Relaxed point defects in PtSnS4SbCl3 (P-1)

Each is one defect in a periodic cell, named by the atoms that it adds and removes. Nearby atoms may have rearranged, and its site needn't be the most stable one. Unless it was free, the lattice is the bulk crystal's, which may come from another functional.

Ca in place of one Sb atom (CaCl18Pt6S24Sb5Sn6, charge -1), loosely relaxed in r2SCAN+rVV10:
60
Lattice="0.0195 -12.2351 2.366 -10.8158 -6.099 1.3156 -0.0362 -8.0883 -9.9052" pbc="T T T"
Sn -3.627 -11.118 -9.262
Pt -5.438 -14.171 -8.659
Pt -1.82 -14.2 -8.696
Sn -3.626 -17.236 -8.038
S -5.41 -11.986 -7.654
S -1.792 -12.028 -7.708
Pt -1.813 -20.299 -7.507
Pt -5.415 -20.299 -7.441
S -10.829 -14.831 -7.158
S -7.221 -14.829 -7.2
S -3.631 -14.812 -7.214
S -9.011 -18.1 -6.452
S -1.762 -18.101 -6.505
S -5.41 -18.137 -6.436
S -10.803 -20.953 -5.978
S -3.574 -20.952 -6.028
S -7.239 -20.943 -5.998
Cl -2.616 -6.549 -5.728
Cl -5.49 -8.468 -5.478
S -8.997 -24.258 -5.258
Cl -2.474 -9.951 -5.147
Ca -0.035 -6.124 -4.694
Cl -6.483 -12.624 -4.464
Cl -1.971 -14.726 -4.205
Cl -9.356 -14.476 -4.144
Cl -6.29 -15.993 -3.993
Sb -3.469 -8.051 -3.996
Cl -1.181 -4.023 -3.557
Sb -3.631 -12.24 -3.419
Cl -9.966 -18.973 -3.268
Cl -7.862 -7.756 -2.943
Cl -1.061 -7.807 -2.922
Sb -0.031 -14.385 -2.777
Sb -7.366 -14.089 -2.748
Cl -9.78 -22.384 -2.608
Sb -7.215 -18.37 -2.269
Cl -4.747 -10.408 -2.307
Cl -1.641 -11.81 -2.1
Cl -8.664 -11.868 -1.913
Cl -4.425 -13.805 -1.766
Cl -8.469 -16.619 -1.116
Cl -5.231 -17.75 -0.978
S -1.828 -2.119 -0.983
S -0.017 -5.465 -0.285
S -7.214 -5.437 -0.191
S -3.595 -5.444 -0.218
S -1.838 -8.306 0.235
S -9.019 -8.285 0.273
S -5.399 -8.256 0.257
S -7.167 -11.564 1.02
S -3.608 -11.549 0.995
Pt -8.996 -6.096 1.274
S -5.406 -14.393 1.443
S -9.004 -14.369 1.452
Sn -10.806 -9.154 1.869
Sn -7.185 -9.149 1.859
S -10.796 -17.673 2.22
Pt -8.994 -12.202 2.457
Sn -7.185 -15.264 3.037
Sn -10.788 -15.266 3.071

Ca in place of one Sb atom (CaCl18Pt6S24Sb5Sn6, charge +1), loosely relaxed in r2SCAN+rVV10:
60
Lattice="0.0195 -12.2351 2.366 -10.8158 -6.099 1.3156 -0.0362 -8.0883 -9.9052" pbc="T T T"
Sn -3.73 -17.287 -7.964
S -1.72 -12.052 -7.738
S -5.308 -12.001 -7.683
Pt -5.355 -20.295 -7.446
S -7.124 -14.828 -7.252
S -3.515 -14.843 -7.331
S -10.757 -14.785 -7.174
Sn -10.624 -23.347 -6.804
S -1.71 -18.027 -6.61
S -8.951 -18.093 -6.471
S -5.418 -18.137 -6.396
S -10.735 -20.922 -6.04
S -7.175 -20.941 -6.017
S -3.49 -20.929 -6.046
Cl -2.562 -6.662 -5.612
Cl -5.481 -8.653 -5.53
S -8.885 -24.255 -5.242
Cl -2.363 -9.959 -4.929
Cl -6.786 -12.646 -4.462
Cl -2.072 -14.65 -4.269
Cl -6.567 -16.018 -3.986
Sb -3.72 -8.145 -4.02
Cl -9.687 -14.547 -3.836
Cl -1.224 -3.994 -3.617
Ca -10.774 -12.004 -3.539
Sb -3.783 -12.269 -3.442
Cl -10.124 -18.754 -3.282
Cl -8.005 -7.825 -3.023
Sb -0.137 -14.264 -2.85
Cl -9.835 -22.207 -2.755
Sb -7.529 -14.105 -2.696
Cl -4.921 -10.408 -2.362
Sb -7.412 -18.367 -2.3
Cl -1.842 -11.883 -2.045
Cl -4.612 -13.829 -1.812
Cl -8.834 -11.844 -1.803
Cl -1.041 -8.333 -1.793
Cl -5.293 -17.923 -1.092
Cl -8.502 -16.663 -1.005
S -1.738 -2.076 -0.996
S -3.514 -5.408 -0.31
S -7.134 -5.43 -0.219
S -1.689 -8.245 0.138
S -8.964 -8.251 0.231
S -5.318 -8.264 0.222
Sn -3.5 -3.009 0.613
S -7.085 -11.556 0.989
S -10.725 -11.505 0.973
S -3.552 -11.53 0.976
Pt -1.678 -6.078 1.095
Pt -8.917 -6.081 1.249
Pt -5.301 -6.085 1.183
S -8.9 -14.357 1.431
S -5.316 -14.37 1.427
Sn -7.174 -9.142 1.809
Sn -10.73 -9.105 1.863
S -10.717 -17.629 2.189
Pt -8.912 -12.185 2.418
Pt -1.7 -12.16 2.366
Sn -7.068 -15.265 3.022
